Relaxed structures: P-3m1 Sb2Te(0001) on P4/nmm SmSF(001)

7 cells of Sb2Te(0001) on 8 of SmSF(001), with [1-100] along [100]; the film is strained by +3.4% and +2.4% in the plane and −4.3% along its normal. The learned potential PET-MAD placed the film on the substrate, for up to three pairs of terminations. DFT then relaxed up to 6 Å on each side of the interface, with the rest of the substrate held and the rest of the film rigid, and the same atoms of each slab alone.

The interface (48 F, 48 S, 42 Sb, 48 Sm and 21 Te atoms), relaxed in r2SCAN+rVV10:
207
Lattice="-7.7325 0 0 -3.8662 -15.465 0 0 0 50.4" pbc="T T F"
S -9.66 -11.598 7.409
S -5.793 -11.598 7.409
S -9.66 -7.731 7.409
S -5.793 -7.731 7.409
S -5.793 -3.865 7.409
S -1.927 -3.865 7.409
S -5.793 0.001 7.409
S -1.927 0.001 7.409
Sm -7.725 -13.536 8.338
Sm -3.859 -13.536 8.338
Sm -7.725 -9.669 8.338
Sm -3.859 -9.669 8.338
Sm -7.725 -5.803 8.338
Sm -3.858 -5.803 8.338
Sm -7.725 -1.937 8.338
Sm -3.858 -1.937 8.338
F -9.662 -13.531 9.843
F -5.796 -13.531 9.843
F -7.725 -11.599 9.844
F -3.859 -11.599 9.844
F -9.662 -9.665 9.843
F -5.796 -9.665 9.843
F -7.725 -7.733 9.844
F -3.859 -7.733 9.844
F -5.796 -5.799 9.843
F -1.929 -5.799 9.843
F -7.725 -3.866 9.844
F -3.859 -3.866 9.844
F -5.796 -1.933 9.843
F -1.929 -1.933 9.843
F -7.725 0 9.844
F -3.859 0 9.844
Sm -9.668 -11.599 11.367
Sm -5.801 -11.599 11.367
Sm -5.801 -7.732 11.367
Sm -1.935 -7.732 11.367
Sm -5.801 -3.866 11.367
Sm -1.935 -3.866 11.367
Sm -5.801 0 11.367
Sm -1.935 0 11.367
S -7.732 -13.532 12.171
S -3.866 -13.532 12.171
S -7.732 -9.666 12.171
S -3.866 -9.666 12.171
S -7.732 -5.799 12.171
S -3.866 -5.799 12.171
S -7.732 -1.933 12.171
S -3.866 -1.933 12.171
S -9.666 -11.599 14.19
S -5.799 -11.599 14.19
S -5.799 -7.732 14.19
S -1.933 -7.732 14.19
S -5.799 -3.866 14.19
S -1.933 -3.866 14.19
S -5.799 0 14.19
S -1.933 0 14.19
Sm -7.732 -13.532 15.048
Sm -3.866 -13.532 15.048
Sm -7.732 -9.666 15.048
Sm -3.866 -9.666 15.048
Sm -7.732 -5.799 15.048
Sm -3.866 -5.799 15.048
Sm -7.732 -1.933 15.048
Sm -3.866 -1.933 15.048
F -9.666 -13.532 16.607
F -5.799 -13.532 16.607
F -7.732 -11.599 16.607
F -3.866 -11.599 16.607
F -9.666 -9.666 16.607
F -5.799 -9.666 16.607
F -7.732 -7.732 16.607
F -3.866 -7.732 16.607
F -5.799 -5.799 16.607
F -1.933 -5.799 16.607
F -7.732 -3.866 16.607
F -3.866 -3.866 16.607
F -5.799 -1.933 16.607
F -1.933 -1.933 16.607
F -3.866 0 16.607
F 0 0 16.607
Sm -9.666 -11.599 18.167
Sm -5.799 -11.599 18.167
Sm -5.799 -7.732 18.167
Sm -1.933 -7.732 18.167
Sm -5.799 -3.866 18.167
Sm -1.933 -3.866 18.167
Sm -5.799 0 18.167
Sm -1.933 0 18.167
S -7.732 -13.532 19.025
S -3.866 -13.532 19.025
S -7.732 -9.666 19.025
S -3.866 -9.666 19.025
S -7.732 -5.799 19.025
S -3.866 -5.799 19.025
S -7.732 -1.933 19.025
S -3.866 -1.933 19.025
S -9.666 -11.599 21.044
S -5.799 -11.599 21.044
S -5.799 -7.732 21.044
S -1.933 -7.732 21.044
S -5.799 -3.866 21.044
S -1.933 -3.866 21.044
S -5.799 0 21.044
S -1.933 0 21.044
Sm -7.725 -13.53 21.897
Sm -3.872 -13.53 21.893
Sm -7.729 -9.664 21.907
Sm -3.87 -9.663 21.905
Sm -7.735 -5.801 21.907
Sm -3.864 -5.8 21.908
Sm -7.738 -1.936 21.895
Sm -3.86 -1.935 21.899
F -9.673 -13.53 23.439
F -5.789 -13.53 23.441
F -7.738 -11.601 23.446
F -5.806 -1.936 23.442
F -1.924 -1.935 23.444
F -7.726 0 23.448
F -3.872 0 23.432
F -3.861 -11.598 23.457
F -9.67 -9.665 23.453
F -5.796 -9.664 23.454
F -7.734 -7.735 23.465
F -3.866 -7.73 23.466
F -5.802 -5.799 23.456
F -1.932 -5.801 23.456
F -7.728 -3.867 23.461
F -3.871 -3.863 23.452
Sm -5.799 0.001 24.943
Sm -9.666 -11.604 24.971
Sm -5.797 -11.6 25.027
Sm -9.666 -7.739 25.021
Sm -5.799 -7.727 25.027
Sm -5.8 -3.859 24.985
Sm -1.931 -3.866 25.03
Sm -1.928 0 25.018
S -7.724 -13.546 25.876
S -3.866 -13.538 25.923
S -7.732 -9.69 25.906
S -3.869 -9.668 25.926
S -7.735 -5.802 25.925
S -3.867 -5.779 25.913
S -7.733 -1.925 25.923
S -3.86 -1.912 25.882
Sb -9.584 -13.262 28.627
Sb -5.761 -11.172 28.571
Sb -9.605 -8.79 28.593
Sb -5.744 -6.805 28.589
Sb -1.894 -4.414 28.574
Sb -5.722 -2.368 28.617
Sb -1.902 -0.058 28.561
Sb -3.199 -11.05 30.039
Sb -7.068 -4.555 30.046
Sb -7.061 -0.079 30.008
Sb -7.013 -13.335 30.083
Sb -7.045 -8.955 30.067
Sb -3.184 -6.638 30.063
Sb -3.153 -2.253 30.077
Sb -4.432 -13.321 32.297
Sb -8.295 -11.111 32.312
Sb -4.429 -8.902 32.303
Sb -8.295 -6.693 32.304
Sb -4.428 -4.484 32.309
Sb -8.297 -2.275 32.296
Sb -4.427 -0.065 32.311
Sb -9.585 -13.319 33.774
Sb -5.719 -11.11 33.774
Sb -9.585 -8.9 33.774
Sb -5.719 -6.691 33.774
Sb -1.852 -4.482 33.774
Sb -5.719 -2.272 33.774
Sb -1.852 -0.063 33.774
Te -7.002 -13.317 36.169
Te -3.136 -11.107 36.169
Te -7.002 -8.898 36.169
Te -3.135 -6.689 36.169
Te -7.002 -4.479 36.169
Te -3.135 -2.27 36.169
Te -7.002 -0.061 36.169
Sb -4.425 -13.315 37.793
Sb -8.292 -11.105 37.793
Sb -4.425 -8.896 37.793
Sb -8.292 -6.687 37.793
Sb -4.425 -4.477 37.793
Sb -8.292 -2.268 37.793
Sb -4.425 -0.059 37.793
Te -9.598 -13.315 39.657
Te -5.732 -11.105 39.657
Te -9.598 -8.896 39.657
Te -5.732 -6.687 39.657
Te -1.865 -4.478 39.657
Te -5.732 -2.268 39.657
Te -1.865 -0.059 39.657
Sb -7.031 -13.315 41.563
Sb -3.165 -11.106 41.563
Sb -7.031 -8.897 41.563
Sb -3.165 -6.687 41.563
Sb -7.031 -4.478 41.563
Sb -3.165 -2.269 41.563
Sb -7.031 -0.06 41.563
Te -4.463 -13.316 43.18
Te -8.329 -11.107 43.18
Te -4.463 -8.897 43.18
Te -8.329 -6.688 43.18
Te -4.463 -4.479 43.18
Te -0.597 -2.269 43.18
Te -4.463 -0.06 43.18

The strained slab of P-3m1 Sb2Te(0001) alone (42 Sb and 21 Te atoms), relaxed in r2SCAN+rVV10:
63
Lattice="-7.7325 0 0 -3.8662 -15.465 0 0 0 28" pbc="T T F"
Sb -9.601 -13.326 6.676
Sb -5.735 -11.116 6.675
Sb -9.602 -8.908 6.675
Sb -5.735 -6.698 6.678
Sb -1.869 -4.488 6.676
Sb -5.735 -2.279 6.673
Sb -1.869 -0.07 6.678
Sb -7.019 -13.325 8.158
Sb -3.153 -11.116 8.157
Sb -7.02 -8.908 8.157
Sb -3.152 -6.698 8.157
Sb -7.019 -4.487 8.157
Sb -3.154 -2.279 8.157
Sb -7.018 -0.07 8.157
Sb -4.45 -13.325 10.411
Sb -8.317 -11.116 10.412
Sb -4.45 -8.907 10.411
Sb -8.316 -6.697 10.411
Sb -4.45 -4.488 10.411
Sb -0.584 -2.279 10.411
Sb -4.45 -0.069 10.411
Sb -9.603 -13.324 11.88
Sb -5.737 -11.115 11.88
Sb -9.603 -8.905 11.88
Sb -5.737 -6.696 11.88
Sb -1.87 -4.487 11.88
Sb -5.737 -2.278 11.88
Sb -1.87 -0.068 11.88
Te -7.02 -13.322 14.275
Te -3.153 -11.112 14.275
Te -7.02 -8.903 14.275
Te -3.153 -6.694 14.275
Te -7.02 -4.485 14.275
Te -3.153 -2.275 14.275
Te -7.02 -0.066 14.275
Sb -4.443 -13.32 15.9
Sb -8.31 -11.111 15.9
Sb -4.443 -8.901 15.9
Sb -8.31 -6.692 15.9
Sb -4.443 -4.483 15.9
Sb -0.577 -2.273 15.9
Sb -4.443 -0.064 15.9
Te -9.616 -13.32 17.764
Te -5.75 -11.111 17.764
Te -9.616 -8.901 17.764
Te -5.75 -6.692 17.764
Te -1.883 -4.483 17.764
Te -5.749 -2.273 17.764
Te -1.883 -0.064 17.764
Sb -7.049 -13.32 19.67
Sb -3.183 -11.111 19.67
Sb -7.049 -8.902 19.67
Sb -3.183 -6.692 19.67
Sb -7.049 -4.483 19.67
Sb -3.183 -2.274 19.67
Sb -7.049 -0.065 19.67
Te -4.481 -13.321 21.286
Te -8.347 -11.112 21.286
Te -4.481 -8.902 21.286
Te -8.347 -6.693 21.286
Te -4.481 -4.484 21.286
Te -0.615 -2.274 21.286
Te -4.481 -0.065 21.286

The interface (48 F, 48 S, 42 Sb, 48 Sm and 21 Te atoms), relaxed in r2SCAN+rVV10:
207
Lattice="-7.7325 0 0 -3.8662 -15.465 0 0 0 50.4" pbc="T T F"
S -9.66 -11.598 7.356
S -5.793 -11.598 7.356
S -9.66 -7.731 7.356
S -5.793 -7.731 7.356
S -5.793 -3.865 7.356
S -1.927 -3.865 7.356
S -5.793 0.001 7.356
S -1.927 0.001 7.356
Sm -7.725 -13.536 8.285
Sm -3.859 -13.536 8.285
Sm -7.725 -9.669 8.285
Sm -3.859 -9.669 8.285
Sm -7.725 -5.803 8.285
Sm -3.858 -5.803 8.285
Sm -7.725 -1.937 8.285
Sm -3.858 -1.937 8.285
F -9.662 -13.531 9.79
F -5.796 -13.531 9.79
F -7.725 -11.599 9.79
F -3.859 -11.599 9.79
F -9.662 -9.665 9.79
F -5.796 -9.665 9.79
F -7.725 -7.733 9.79
F -3.859 -7.733 9.79
F -5.796 -5.799 9.79
F -1.929 -5.799 9.79
F -7.725 -3.866 9.79
F -3.859 -3.866 9.79
F -5.796 -1.933 9.79
F -1.929 -1.933 9.79
F -7.725 0 9.79
F -3.859 0 9.79
Sm -9.668 -11.599 11.313
Sm -5.801 -11.599 11.313
Sm -5.801 -7.732 11.313
Sm -1.935 -7.732 11.313
Sm -5.801 -3.866 11.313
Sm -1.935 -3.866 11.313
Sm -5.801 0 11.313
Sm -1.935 0 11.313
S -7.732 -13.532 12.118
S -3.866 -13.532 12.118
S -7.732 -9.666 12.118
S -3.866 -9.666 12.118
S -7.732 -5.799 12.118
S -3.866 -5.799 12.118
S -7.732 -1.933 12.118
S -3.866 -1.933 12.118
S -9.666 -11.599 14.137
S -5.799 -11.599 14.137
S -5.799 -7.732 14.137
S -1.933 -7.732 14.137
S -5.799 -3.866 14.137
S -1.933 -3.866 14.137
S -5.799 0 14.137
S -1.933 0 14.137
Sm -7.732 -13.532 14.995
Sm -3.866 -13.532 14.995
Sm -7.732 -9.666 14.995
Sm -3.866 -9.666 14.995
Sm -7.732 -5.799 14.995
Sm -3.866 -5.799 14.995
Sm -7.732 -1.933 14.995
Sm -3.866 -1.933 14.995
F -9.666 -13.532 16.554
F -5.799 -13.532 16.554
F -7.732 -11.599 16.554
F -3.866 -11.599 16.554
F -9.666 -9.666 16.554
F -5.799 -9.666 16.554
F -7.732 -7.732 16.554
F -3.866 -7.732 16.554
F -5.799 -5.799 16.554
F -1.933 -5.799 16.554
F -7.732 -3.866 16.554
F -3.866 -3.866 16.554
F -5.799 -1.933 16.554
F -1.933 -1.933 16.554
F -3.866 0 16.554
F 0 0 16.554
Sm -9.666 -11.599 18.113
Sm -5.799 -11.599 18.113
Sm -5.799 -7.732 18.113
Sm -1.933 -7.732 18.113
Sm -5.799 -3.866 18.113
Sm -1.933 -3.866 18.113
Sm -5.799 0 18.113
Sm -1.933 0 18.113
S -7.732 -13.532 18.972
S -3.866 -13.532 18.972
S -7.732 -9.666 18.972
S -3.866 -9.666 18.972
S -7.732 -5.799 18.972
S -3.866 -5.799 18.972
S -7.732 -1.933 18.972
S -3.866 -1.933 18.972
S -9.666 -11.599 20.991
S -5.799 -11.599 20.991
S -5.799 -7.732 20.991
S -1.933 -7.732 20.991
S -5.799 -3.866 20.991
S -1.933 -3.866 20.991
S -5.799 0 20.991
S -1.933 0 20.991
Sm -7.737 -13.53 21.837
Sm -3.861 -13.531 21.84
Sm -7.735 -9.662 21.848
Sm -3.864 -9.663 21.849
Sm -7.728 -1.935 21.844
Sm -3.87 -1.936 21.842
Sm -7.732 -5.8 21.853
Sm -3.867 -5.8 21.853
F -9.662 -13.53 23.389
F -5.803 -13.529 23.376
F -7.734 -11.597 23.393
F -3.865 -11.598 23.388
F -9.665 -9.662 23.402
F -5.801 -9.661 23.395
F -7.733 -7.731 23.412
F -3.867 -7.733 23.411
F -5.8 -5.8 23.406
F -1.935 -5.801 23.403
F -7.733 -3.866 23.402
F -3.866 -3.868 23.405
F -5.797 -1.936 23.394
F -1.936 -1.938 23.384
F -7.731 0 23.378
F -3.868 0 23.385
Sm -5.8 -15.463 24.89
Sm -5.802 -11.601 24.911
Sm -1.933 -3.862 24.942
Sm -9.665 -15.462 24.953
Sm -9.666 -11.604 24.961
Sm -9.665 -7.734 24.971
Sm -5.799 -7.734 24.963
Sm -5.798 -3.861 24.969
S -7.731 -13.538 25.844
S -3.867 -13.541 25.825
S -7.733 -1.912 25.838
S -7.733 -9.678 25.864
S -3.868 -9.688 25.855
S -7.734 -5.787 25.868
S -3.867 -5.797 25.872
S -3.866 -1.918 25.853
Te -9.682 -11.275 28.612
Te -5.773 -8.823 28.626
Te -1.911 -6.927 28.612
Te -5.792 -4.438 28.609
Te -5.838 -0.114 28.613
Te -5.787 -13.35 28.677
Te -1.912 -2.487 28.651
Sb -11.009 -13.389 30.213
Sb -3.282 -8.92 30.233
Sb -7.144 -2.405 30.219
Sb -7.149 -11.258 30.305
Sb -7.154 -6.859 30.265
Sb -3.287 -4.489 30.286
Sb -3.284 -0.125 30.304
Te -8.327 -13.402 32.125
Te -4.471 -2.365 32.14
Te -4.552 -11.21 32.207
Te -8.359 -8.951 32.169
Te -4.513 -6.813 32.191
Te -8.399 -4.529 32.205
Te -0.699 -0.137 32.203
Sb -5.82 -13.404 34.069
Sb -9.686 -11.194 34.069
Sb -5.82 -8.985 34.069
Sb -1.953 -6.776 34.069
Sb -5.82 -4.567 34.069
Sb -1.953 -2.357 34.069
Sb -5.82 -0.148 34.069
Te -10.977 -13.401 35.694
Te -7.11 -11.192 35.694
Te -3.244 -8.983 35.694
Te -7.11 -6.773 35.694
Te -3.244 -4.564 35.694
Te -7.11 -2.355 35.694
Te -3.244 -0.145 35.694
Sb -8.393 -13.404 38.093
Sb -4.527 -11.194 38.093
Sb -8.393 -8.985 38.093
Sb -4.527 -6.776 38.093
Sb -8.393 -4.566 38.093
Sb -4.526 -2.357 38.093
Sb -0.66 -0.148 38.093
Sb -5.827 -13.403 39.546
Sb -9.693 -11.194 39.546
Sb -5.827 -8.985 39.546
Sb -1.96 -6.776 39.546
Sb -5.826 -4.566 39.546
Sb -1.96 -2.357 39.546
Sb -5.826 -0.148 39.546
Sb -10.987 -13.399 41.813
Sb -7.12 -11.19 41.813
Sb -3.254 -8.981 41.813
Sb -7.12 -6.771 41.813
Sb -3.254 -4.562 41.813
Sb -7.12 -2.353 41.813
Sb -3.254 -0.144 41.813
Sb -8.42 -13.403 43.272
Sb -4.553 -11.194 43.272
Sb -8.42 -8.985 43.272
Sb -4.553 -6.776 43.272
Sb -8.42 -4.566 43.272
Sb -4.553 -2.357 43.272
Sb -0.687 -0.148 43.272

The strained slab of P-3m1 Sb2Te(0001) alone (42 Sb and 21 Te atoms), relaxed in r2SCAN+rVV10:
63
Lattice="-7.7325 0 0 -3.8662 -15.465 0 0 0 28" pbc="T T F"
Te -5.819 -13.401 6.657
Te -9.685 -11.192 6.657
Te -5.819 -8.983 6.657
Te -1.953 -6.773 6.657
Te -5.819 -4.564 6.657
Te -1.953 -2.355 6.657
Te -5.819 -0.146 6.657
Sb -10.973 -13.405 8.273
Sb -7.106 -11.196 8.273
Sb -3.24 -8.986 8.273
Sb -7.106 -6.777 8.273
Sb -3.24 -4.568 8.273
Sb -7.106 -2.358 8.273
Sb -3.24 -0.149 8.273
Te -8.409 -13.401 10.187
Te -4.543 -11.192 10.187
Te -8.409 -8.982 10.187
Te -4.543 -6.773 10.187
Te -8.409 -4.564 10.187
Te -4.543 -2.354 10.187
Te -0.677 -0.145 10.187
Sb -5.841 -13.404 12.088
Sb -9.707 -11.195 12.088
Sb -5.841 -8.986 12.088
Sb -1.975 -6.777 12.088
Sb -5.841 -4.567 12.088
Sb -1.975 -2.358 12.088
Sb -5.841 -0.149 12.088
Te -10.998 -13.402 13.713
Te -7.132 -11.193 13.713
Te -3.266 -8.983 13.713
Te -7.132 -6.774 13.713
Te -3.266 -4.565 13.713
Te -7.132 -2.355 13.713
Te -3.266 -0.146 13.713
Sb -8.415 -13.404 16.111
Sb -4.548 -11.195 16.111
Sb -8.415 -8.986 16.111
Sb -4.548 -6.776 16.111
Sb -8.414 -4.567 16.111
Sb -4.548 -2.358 16.111
Sb -0.682 -0.149 16.111
Sb -5.848 -13.404 17.565
Sb -9.714 -11.195 17.565
Sb -5.848 -8.986 17.565
Sb -1.982 -6.776 17.565
Sb -5.848 -4.567 17.565
Sb -1.982 -2.358 17.565
Sb -5.848 -0.149 17.565
Sb -11.008 -13.4 19.832
Sb -7.142 -11.191 19.832
Sb -3.276 -8.981 19.832
Sb -7.142 -6.772 19.832
Sb -3.276 -4.563 19.832
Sb -7.142 -2.354 19.832
Sb -3.276 -0.144 19.832
Sb -8.441 -13.404 21.29
Sb -4.575 -11.195 21.29
Sb -8.441 -8.986 21.29
Sb -4.575 -6.776 21.29
Sb -8.441 -4.567 21.29
Sb -4.575 -2.358 21.29
Sb -0.709 -0.148 21.29
